Relaxed structures: K0.5Ag0.5NbO3/CaSnO3 on SrTiO3(001)

Each layer is strained to the substrate's lattice, and an alloy is one ordered cell. In a superlattice, the layers' middles were held while the interfaces relaxed.

A superlattice of the two layers (Ag6Ca11K7Nb13O72Sn11), relaxed in r2SCAN:
120
Lattice="5.524 0 0 0 5.524 0 0 0 47.9246" pbc="T T T"
Sn 5.509 5.513 0.02
O 3.875 1.208 0.362
O 4.303 3.938 0.439
O 0.492 0.214 2.014
Ca 5.47 2.534 1.963
O 2.278 2.858 1.988
Ca 2.786 5.271 1.992
O 3.826 1.08 3.584
O 4.435 3.851 3.558
Sn 5.505 0.007 4
Sn 2.763 2.757 3.997
O 1.081 1.667 4.428
O 1.673 4.433 4.378
Ca 2.69 0.268 5.973
O 3.317 2.571 5.984
Ca 0.061 3.03 5.988
O 4.963 5.323 5.986
O 1.089 1.664 7.545
O 1.673 4.426 7.545
Sn 0 0 7.974
Sn 2.762 2.762 7.974
O 3.851 1.098 8.404
O 4.435 3.86 8.404
O 0.557 0.194 9.968
Ca 5.46 2.492 9.968
O 2.205 2.956 9.968
Ca 2.826 5.254 9.968
O 3.851 1.098 11.532
O 4.435 3.86 11.532
Sn 0 0 11.961
Sn 2.762 2.762 11.961
O 1.089 1.664 12.391
O 1.673 4.426 12.391
Ca 2.698 0.27 13.955
O 3.319 2.568 13.955
Ca 0.064 3.032 13.955
O 4.967 5.33 13.955
O 1.089 1.659 15.496
O 1.669 4.426 15.524
Sn 5.516 0.007 15.943
Sn 2.76 2.757 15.941
O 3.837 1.088 16.37
O 4.431 3.861 16.392
O 0.532 0.21 17.929
O 2.213 2.925 17.918
Ca 2.803 5.247 17.943
Ca 5.45 2.525 17.984
O 3.854 1.122 19.522
O 4.367 3.886 19.588
Sn 5.518 0.005 19.912
Sn 2.711 2.736 19.919
O 1.556 4.336 20.22
O 1.005 1.705 20.317
K 2.736 0.143 21.919
Ca 0.053 3.027 21.923
O 3.166 2.8 22.004
O 5.276 5.366 22.028
O 1.192 1.592 23.643
O 1.537 4.273 23.815
Nb 5.523 0.134 23.936
Nb 2.824 2.859 23.939
O 3.953 1.186 24.035
O 4.383 3.925 24.187
O 0.158 0.171 25.942
O 2.549 2.685 25.939
Ag 0.042 2.742 25.985
K 2.794 5.479 25.954
O 4.27 4.036 27.724
O 4.016 1.274 27.91
Nb 2.745 2.687 27.939
Nb 0.014 5.44 27.933
O 1.546 4.32 27.957
O 1.224 1.554 28.168
K 2.745 0.017 29.938
Ag 5.484 2.759 29.95
O 2.943 2.865 29.933
O 5.417 5.366 29.931
O 1.241 1.521 31.719
Nb 0 0 31.927
O 4.002 1.24 31.927
Nb 2.762 2.762 31.927
O 1.522 4.284 31.927
O 4.283 4.003 32.136
O 0.103 0.171 33.927
Ag 0.02 2.742 33.927
O 2.591 2.659 33.927
K 2.79 5.496 33.927
O 4.283 4.003 35.718
Nb 0 0 35.927
O 4.002 1.24 35.927
Nb 2.762 2.762 35.927
O 1.522 4.284 35.927
O 1.241 1.521 36.135
K 2.734 0.028 37.926
Ag 5.504 2.782 37.926
O 2.933 2.865 37.926
O 5.421 5.353 37.926
O 1.216 1.563 39.705
O 4.003 1.274 39.938
Nb 2.741 2.69 39.89
O 1.548 4.321 39.923
Nb 0.009 5.438 39.968
O 4.266 4.029 40.138
O 0.124 0.177 41.912
O 2.571 2.668 41.934
Ag 5.495 2.686 41.915
K 2.785 5.488 41.93
O 4.325 3.985 43.668
O 4.042 1.258 43.893
Nb 2.683 2.765 43.88
O 1.572 4.307 43.967
Nb 5.449 5.496 43.969
O 1.283 1.512 44.142
K 2.722 0.086 45.923
Ag 5.459 2.777 45.906
O 5.35 5.348 45.896
O 3.038 2.835 45.952
O 1.098 1.707 47.673
Nb 2.705 2.78 47.885
O 1.674 4.41 47.873
